Relaxed crystal structures

In3Ti2N5 (I4/mmm), relaxed in r2SCAN:
{"group": "I4/mmm", "cell": {"a": 3.16, "c": 23.111}, "sites": [["In", "2a", 0, 0, 0], ["In", "4e", 0, 0, 0.1981], ["Ti", "4e", 0, 0, 0.4024], ["N", "2b", 0, 0, 0.5], ["N", "4e", 0, 0, 0.099], ["N", "4e", 0, 0, 0.3037]]}

In3Ti2N5 (Cmc21), relaxed in r2SCAN:
{"group": "Cmc2_1", "cell": {"a": 17.067, "b": 6.33, "c": 5.647}, "sites": [["In", "4a", 0, 0.3197, 0], ["In", "8b", 0.2019, 0.3342, 0.0818], ["Ti", "8b", 0.395, 0.3539, 0.08], ["N", "4a", 0, 0.2297, 0.5707], ["N", "8b", 0.1902, 0.339, 0.4668], ["N", "8b", 0.3758, 0.3866, 0.4112]]}

In3Ti2N5 (P3), relaxed in r2SCAN:
{"group": "P3", "cell": {"a": 6.07, "c": 33.184}, "sites": [["N", "1a", 0, 0, 0.002], ["N", "3d", 0.4949, 0.0003, -0.0008], ["Ti", "1b", "1/3", "2/3", 0.0269], ["Ti", "3d", 0.8362, 0.6689, 0.0287], ["N", "1c", "2/3", "1/3", 0.0687], ["N", "3d", 0.1682, 0.3359, 0.0683], ["Ti", "1a", 0, 0, 0.1058], ["Ti", "3d", 0.4994, -0.0003, 0.1044], ["N", "1b", "1/3", "2/3", 0.1411], ["N", "3d", 0.8329, 0.6658, 0.1409], ["Ti", "1c", "2/3", "1/3", 0.1778], ["Ti", "3d", 0.1663, 0.3322, 0.178], ["N", "1a", 0, 0, 0.2137], ["N", "3d", 0.5023, 0.0046, 0.2145], ["Ti", "1b", "1/3", "2/3", 0.2477], ["Ti", "3d", 0.8419, 0.6839, 0.2489], ["N", "3d", 0.1681, 0.3364, 0.2865], ["In", "1a", 0, 0, 0.3275], ["In", "1b", "1/3", "2/3", 0.3296], ["In", "1c", "2/3", "1/3", 0.322], ["N", "1a", 0, 0, 0.3912], ["N", "1b", "1/3", "2/3", 0.3928], ["N", "1c", "2/3", "1/3", 0.3872], ["In", "3d", 0.3377, 0.0063, 0.4141], ["N", "3d", 0.3344, 0.0018, 0.4786], ["In", "1a", 0, 0, 0.5012], ["In", "1b", "1/3", "2/3", 0.5008], ["In", "1c", "2/3", "1/3", 0.5018], ["N", "1a", 0, 0, 0.5661], ["N", "1b", "1/3", "2/3", 0.5658], ["N", "1c", "2/3", "1/3", 0.5665], ["In", "3d", 0.333, -0.0008, 0.5884], ["N", "3d", 0.3334, -0.0003, 0.6534], ["In", "1a", 0, 0, 0.6754], ["In", "1b", "1/3", "2/3", 0.6756], ["In", "1c", "2/3", "1/3", 0.6755], ["N", "1a", 0, 0, 0.7404], ["N", "1b", "1/3", "2/3", 0.7407], ["N", "1c", "2/3", "1/3", 0.7406], ["In", "3d", 0.3328, 0.0001, 0.7626], ["N", "3d", 0.3321, 0, 0.8277], ["In", "1a", 0, 0, 0.8504], ["In", "1b", "1/3", "2/3", 0.8494], ["In", "1c", "2/3", "1/3", 0.8493], ["N", "1a", 0, 0, 0.9161], ["N", "1b", "1/3", "2/3", 0.9143], ["N", "1c", "2/3", "1/3", 0.9142], ["In", "3d", 0.3382, 0.0002, 0.9375]]}

In3Ti2N5 (P3), relaxed in r2SCAN:
{"group": "P3", "cell": {"a": 6.041, "c": 34.631}, "sites": [["N", "1a", 0, 0, 0.002], ["N", "3d", 0.4953, 0.0001, -0.0003], ["Ti", "1b", "1/3", "2/3", 0.0269], ["Ti", "3d", 0.8364, 0.6682, 0.0275], ["N", "1c", "2/3", "1/3", 0.0659], ["N", "3d", 0.1677, 0.3348, 0.0657], ["Ti", "1a", 0, 0, 0.1012], ["Ti", "3d", 0.4993, -0.0005, 0.1011], ["N", "1b", "1/3", "2/3", 0.1357], ["N", "3d", 0.8332, 0.6665, 0.1358], ["Ti", "1c", "2/3", "1/3", 0.1704], ["Ti", "3d", 0.1672, 0.334, 0.1703], ["N", "1a", 0, 0, 0.2047], ["N", "3d", 0.5003, 0.0008, 0.2046], ["Ti", "1b", "1/3", "2/3", 0.2461], ["Ti", "3d", 0.8354, 0.6708, 0.2457], ["N", "3d", 0.1658, 0.3316, 0.2696], ["N", "1c", "2/3", "1/3", 0.2714], ["In", "1a", 0, 0, 0.3522], ["In", "1b", "1/3", "2/3", 0.3527], ["In", "1c", "2/3", "1/3", 0.3352], ["N", "1a", 0, 0, 0.4177], ["N", "1b", "1/3", "2/3", 0.4179], ["In", "3d", 0.352, 0.019, 0.4375], ["N", "3d", 0.3359, 0.0027, 0.5001], ["In", "1a", 0, 0, 0.5206], ["In", "1b", "1/3", "2/3", 0.5206], ["In", "1c", "2/3", "1/3", 0.5224], ["N", "1a", 0, 0, 0.5833], ["N", "1b", "1/3", "2/3", 0.5832], ["N", "1c", "2/3", "1/3", 0.5845], ["In", "3d", 0.332, -0.0015, 0.6049], ["N", "3d", 0.333, -0.0005, 0.6674], ["In", "1a", 0, 0, 0.6886], ["In", "1b", "1/3", "2/3", 0.6887], ["In", "1c", "2/3", "1/3", 0.6885], ["N", "1a", 0, 0, 0.751], ["N", "1b", "1/3", "2/3", 0.7512], ["N", "1c", "2/3", "1/3", 0.7511], ["In", "3d", 0.333, 0.0002, 0.7723], ["N", "3d", 0.3322, -0.0001, 0.8348], ["In", "1a", 0, 0, 0.8565], ["In", "1b", "1/3", "2/3", 0.8557], ["In", "1c", "2/3", "1/3", 0.8556], ["N", "1a", 0, 0, 0.9196], ["N", "1b", "1/3", "2/3", 0.9181], ["N", "1c", "2/3", "1/3", 0.9179], ["In", "3d", 0.3379, 0.0002, 0.9402]]}

In3Ti2N5 (P-3), relaxed in r2SCAN:
{"group": "P-3", "cell": {"a": 6.055, "c": 33.282}, "sites": [["N", "1a", 0, 0, 0], ["N", "3e", 0.5, 0, 0], ["Ti", "2d", "1/3", "2/3", 0.0351], ["Ti", "6g", 0.8326, 0.6676, 0.0354], ["N", "2d", "2/3", "1/3", 0.0724], ["N", "6g", 0.1664, 0.3315, 0.0727], ["Ti", "2c", 0, 0, 0.1128], ["Ti", "6g", 0.5018, -0.0017, 0.1121], ["N", "2d", "1/3", "2/3", 0.1387], ["N", "6g", 0.8284, 0.6664, 0.1412], ["In", "6g", 0.3339, 0.0045, 0.2024], ["N", "2c", 0, 0, 0.2256], ["N", "2d", "1/3", "2/3", 0.2244], ["N", "2d", "2/3", "1/3", 0.2261], ["In", "2c", 0, 0, 0.2901], ["In", "2d", "1/3", "2/3", 0.2897], ["In", "2d", "2/3", "1/3", 0.2906], ["N", "6g", 0.3324, -0.0011, 0.3127], ["In", "6g", 0.331, -0.0005, 0.3774], ["N", "6g", 0.6621, 0.0004, 0.4001], ["In", "6g", 0.6954, 0.0004, 0.4647], ["N", "2d", "1/3", "2/3", 0.5001]]}

In3Ti2N5 (P3), relaxed in r2SCAN:
{"group": "P3", "cell": {"a": 6.054, "c": 34.128}, "sites": [["N", "1a", 0, 0, 0], ["N", "3d", 0.4967, -0.0011, 0.0022], ["Ti", "1b", "1/3", "2/3", 0.0309], ["Ti", "3d", 0.8367, 0.6666, 0.0303], ["N", "1c", "2/3", "1/3", 0.0686], ["N", "3d", 0.1672, 0.3332, 0.0685], ["Ti", "1a", 0, 0, 0.1041], ["Ti", "3d", 0.4991, 0.0001, 0.1043], ["N", "1b", "1/3", "2/3", 0.1396], ["N", "3d", 0.8334, 0.6667, 0.1396], ["Ti", "1c", "2/3", "1/3", 0.175], ["Ti", "3d", 0.1669, 0.3333, 0.1748], ["N", "1a", 0, 0, 0.2092], ["N", "3d", 0.5004, 0.001, 0.2092], ["Ti", "1b", "1/3", "2/3", 0.2511], ["Ti", "3d", 0.834, 0.6681, 0.2511], ["N", "3d", 0.1662, 0.3322, 0.2751], ["N", "1c", "2/3", "1/3", 0.2777], ["In", "1a", 0, 0, 0.3513], ["In", "1b", "1/3", "2/3", 0.3516], ["In", "1c", "2/3", "1/3", 0.3478], ["N", "1a", 0, 0, 0.4164], ["N", "1c", "2/3", "1/3", 0.414], ["N", "1b", "1/3", "2/3", 0.4165], ["In", "3d", 0.3351, 0.0022, 0.4363], ["N", "3d", 0.3343, 0.0011, 0.5], ["In", "1a", 0, 0, 0.5208], ["In", "1b", "1/3", "2/3", 0.5206], ["In", "1c", "2/3", "1/3", 0.5213], ["N", "1a", 0, 0, 0.5846], ["N", "1b", "1/3", "2/3", 0.5845], ["N", "1c", "2/3", "1/3", 0.5849], ["In", "3d", 0.3333, -0.0005, 0.6056], ["N", "3d", 0.334, -0.0002, 0.6694], ["In", "1a", 0, 0, 0.6897], ["In", "1b", "1/3", "2/3", 0.6905], ["In", "1c", "2/3", "1/3", 0.6904], ["N", "1a", 0, 0, 0.7533], ["N", "1b", "1/3", "2/3", 0.7545], ["N", "1c", "2/3", "1/3", 0.7544], ["In", "3d", 0.3307, 0.0001, 0.7748], ["N", "3d", 0.3281, 0.0001, 0.8388], ["In", "1a", 0, 0, 0.8627], ["In", "1b", "1/3", "2/3", 0.8584], ["In", "1c", "2/3", "1/3", 0.8585], ["N", "1b", "1/3", "2/3", 0.9217], ["N", "1c", "2/3", "1/3", 0.9217], ["In", "3d", 0.3313, -0.0002, 0.9445]]}

In3Ti2N5 (P3), relaxed in r2SCAN:
{"group": "P3", "cell": {"a": 6.035, "c": 34.629}, "sites": [["N", "1a", 0, 0, 0], ["N", "3d", 0.497, 0.0001, -0.0006], ["Ti", "1b", "1/3", "2/3", 0.0283], ["Ti", "3d", 0.8332, 0.6656, 0.0264], ["N", "1c", "2/3", "1/3", 0.065], ["N", "3d", 0.1666, 0.3331, 0.0652], ["Ti", "1a", 0, 0, 0.1005], ["Ti", "3d", 0.5003, 0.0007, 0.1008], ["N", "1b", "1/3", "2/3", 0.1352], ["N", "3d", 0.8334, 0.6668, 0.1352], ["Ti", "1c", "2/3", "1/3", 0.1693], ["Ti", "3d", 0.1671, 0.3341, 0.1697], ["N", "1a", 0, 0, 0.2037], ["N", "3d", 0.4991, -0.0018, 0.2046], ["Ti", "1b", "1/3", "2/3", 0.2471], ["Ti", "3d", 0.8313, 0.6626, 0.2438], ["N", "3d", 0.1632, 0.3264, 0.2704], ["N", "1c", "2/3", "1/3", 0.269], ["In", "1a", 0, 0, 0.3221], ["In", "1b", "1/3", "2/3", 0.3527], ["In", "1c", "2/3", "1/3", 0.3505], ["N", "1c", "2/3", "1/3", 0.4162], ["N", "1b", "1/3", "2/3", 0.4173], ["In", "3d", 0.3138, 0.0014, 0.4365], ["N", "3d", 0.3308, 0.0004, 0.4989], ["In", "1a", 0, 0, 0.5215], ["In", "1b", "1/3", "2/3", 0.5195], ["In", "1c", "2/3", "1/3", 0.5197], ["N", "1a", 0, 0, 0.5835], ["N", "1b", "1/3", "2/3", 0.5821], ["N", "1c", "2/3", "1/3", 0.5823], ["In", "3d", 0.3348, -0.0002, 0.604], ["N", "3d", 0.3339, -0.0001, 0.6664], ["In", "1a", 0, 0, 0.6876], ["In", "1b", "1/3", "2/3", 0.6879], ["In", "1c", "2/3", "1/3", 0.6879], ["N", "1a", 0, 0, 0.75], ["N", "1b", "1/3", "2/3", 0.7503], ["N", "1c", "2/3", "1/3", 0.7503], ["In", "3d", 0.3329, 0, 0.7716], ["N", "3d", 0.3322, -0.0001, 0.8342], ["In", "3d", 0.6651, 0.0001, 0.8557], ["N", "3d", 0.6632, 0.0005, 0.9184], ["In", "1a", 0, 0, 0.9371], ["In", "1b", "1/3", "2/3", 0.9418], ["In", "1c", "2/3", "1/3", 0.9425]]}

In3Ti2N5 (P1), relaxed in r2SCAN:
{"group": "P1", "cell": {"a": 6.041, "b": 6.047, "c": 35.4, "alpha": 87.47, "beta": 85.14, "gamma": 60.03}, "sites": [["In", "1a", 0, 0, 0], ["In", "1a", 0.0014, 0.7435, 0.9182], ["In", "1a", 0.1067, 0.3046, 0.493], ["In", "1a", 0.152, 0.9727, 0.4098], ["In", "1a", 0.1927, 0.3072, 0.3281], ["In", "1a", 0.2322, 0.9747, 0.2461], ["In", "1a", 0.2586, 0.3086, 0.8632], ["In", "1a", 0.2707, 0.3092, 0.164], ["In", "1a", 0.313, 0.9783, 0.081], ["In", "1a", 0.3715, 0.3115, 0.9984], ["In", "1a", 0.4352, 0.8755, 0.9185], ["In", "1a", 0.4441, 0.6429, 0.493], ["In", "1a", 0.4848, 0.306, 0.4108], ["In", "1a", 0.5253, 0.6396, 0.3281], ["In", "1a", 0.566, 0.3082, 0.2456], ["In", "1a", 0.6058, 0.6444, 0.1638], ["In", "1a", 0.6439, 0.3103, 0.083], ["In", "1a", 0.6886, 0.623, 0], ["In", "1a", 0.7825, 0.9671, 0.4929], ["In", "1a", 0.8186, 0.6393, 0.4099], ["In", "1a", 0.8578, 0.9745, 0.3281], ["In", "1a", 0.8987, 0.6417, 0.2461], ["In", "1a", 0.9409, 0.9742, 0.1638], ["In", "1a", 0.9809, 0.6425, 0.081], ["Ti", "1a", -0.001, 0.4694, 0.7185], ["Ti", "1a", 0.0005, 0.969, 0.7177], ["Ti", "1a", 0.1277, 0.1314, 0.7909], ["Ti", "1a", 0.1275, 0.6423, 0.7906], ["Ti", "1a", 0.2344, 0.6352, 0.5786], ["Ti", "1a", 0.2389, 0.1354, 0.5786], ["Ti", "1a", 0.3666, 0.303, 0.6512], ["Ti", "1a", 0.3676, 0.8023, 0.6509], ["Ti", "1a", 0.5012, 0.4691, 0.7185], ["Ti", "1a", 0.5007, 0.9675, 0.7185], ["Ti", "1a", 0.6287, 0.6347, 0.7957], ["Ti", "1a", 0.6378, 0.1313, 0.7909], ["Ti", "1a", 0.7341, 0.14, 0.5786], ["Ti", "1a", 0.7361, 0.637, 0.5779], ["Ti", "1a", 0.8656, 0.8032, 0.6509], ["Ti", "1a", 0.8667, 0.304, 0.6509], ["N", "1a", 0.0281, 0.6465, 0.9803], ["N", "1a", 0.049, 0.4714, 0.6159], ["N", "1a", 0.0504, 0.9702, 0.6162], ["N", "1a", 0.1221, 0.9718, 0.471], ["N", "1a", 0.1629, 0.3064, 0.3894], ["N", "1a", 0.1834, 0.1359, 0.6847], ["N", "1a", 0.1834, 0.636, 0.6847], ["N", "1a", 0.2022, 0.974, 0.3074], ["N", "1a", 0.2416, 0.3084, 0.2252], ["N", "1a", 0.2832, 0.9766, 0.1424], ["N", "1a", 0.3173, 0.3017, 0.7518], ["N", "1a", 0.3191, 0.8004, 0.7531], ["N", "1a", 0.3259, 0.3107, 0.0602], ["N", "1a", 0.3627, 0.9771, 0.9804], ["N", "1a", 0.4145, 0.3043, 0.5536], ["N", "1a", 0.4154, 0.7996, 0.5512], ["N", "1a", 0.4472, 0.4638, 0.8177], ["N", "1a", 0.4475, 0.9759, 0.8175], ["N", "1a", 0.4545, 0.3051, 0.4727], ["N", "1a", 0.4953, 0.6383, 0.3894], ["N", "1a", 0.5359, 0.3074, 0.307], ["N", "1a", 0.5509, 0.9687, 0.6159], ["N", "1a", 0.5517, 0.4705, 0.6159], ["N", "1a", 0.5757, 0.6426, 0.2251], ["N", "1a", 0.6154, 0.3096, 0.1439], ["N", "1a", 0.6559, 0.6409, 0.0612], ["N", "1a", 0.6835, 0.1359, 0.6847], ["N", "1a", 0.6835, 0.6359, 0.6847], ["N", "1a", 0.7886, 0.6385, 0.4712], ["N", "1a", 0.8153, 0.3043, 0.7531], ["N", "1a", 0.8154, 0.8005, 0.7531], ["N", "1a", 0.8271, 0.9741, 0.3894], ["N", "1a", 0.8689, 0.6407, 0.3074], ["N", "1a", 0.9098, 0.9744, 0.2251], ["N", "1a", 0.911, 0.8091, 0.5512], ["N", "1a", 0.9205, 0.304, 0.5512], ["N", "1a", 0.9502, 0.6426, 0.1425], ["N", "1a", 0.953, 0.9672, 0.815], ["N", "1a", 0.9595, 0.4638, 0.8176], ["N", "1a", 0.9861, 0.9803, 0.0612]]}

In3Ti2N5 (R3m), relaxed in r2SCAN:
{"group": "R3m", "cell": {"a": 3.472, "c": 80.771}, "sites": [["In", "3a", 0, 0, 0], ["In", "3a", 0, 0, 0.0351], ["In", "3a", 0, 0, 0.1077], ["In", "3a", 0, 0, 0.18], ["In", "3a", 0, 0, 0.4049], ["In", "3a", 0, 0, 0.4771], ["Ti", "3a", 0, 0, 0.2421], ["Ti", "3a", 0, 0, 0.2981], ["Ti", "3a", 0, 0, 0.5476], ["Ti", "3a", 0, 0, 0.6017], ["N", "3a", 0, 0, 0.0812], ["N", "3a", 0, 0, 0.1534], ["N", "3a", 0, 0, 0.2162], ["N", "3a", 0, 0, 0.2687], ["N", "3a", 0, 0, 0.3211], ["N", "3a", 0, 0, 0.3785], ["N", "3a", 0, 0, 0.4506], ["N", "3a", 0, 0, 0.523], ["N", "3a", 0, 0, 0.5751], ["N", "3a", 0, 0, 0.6275]]}
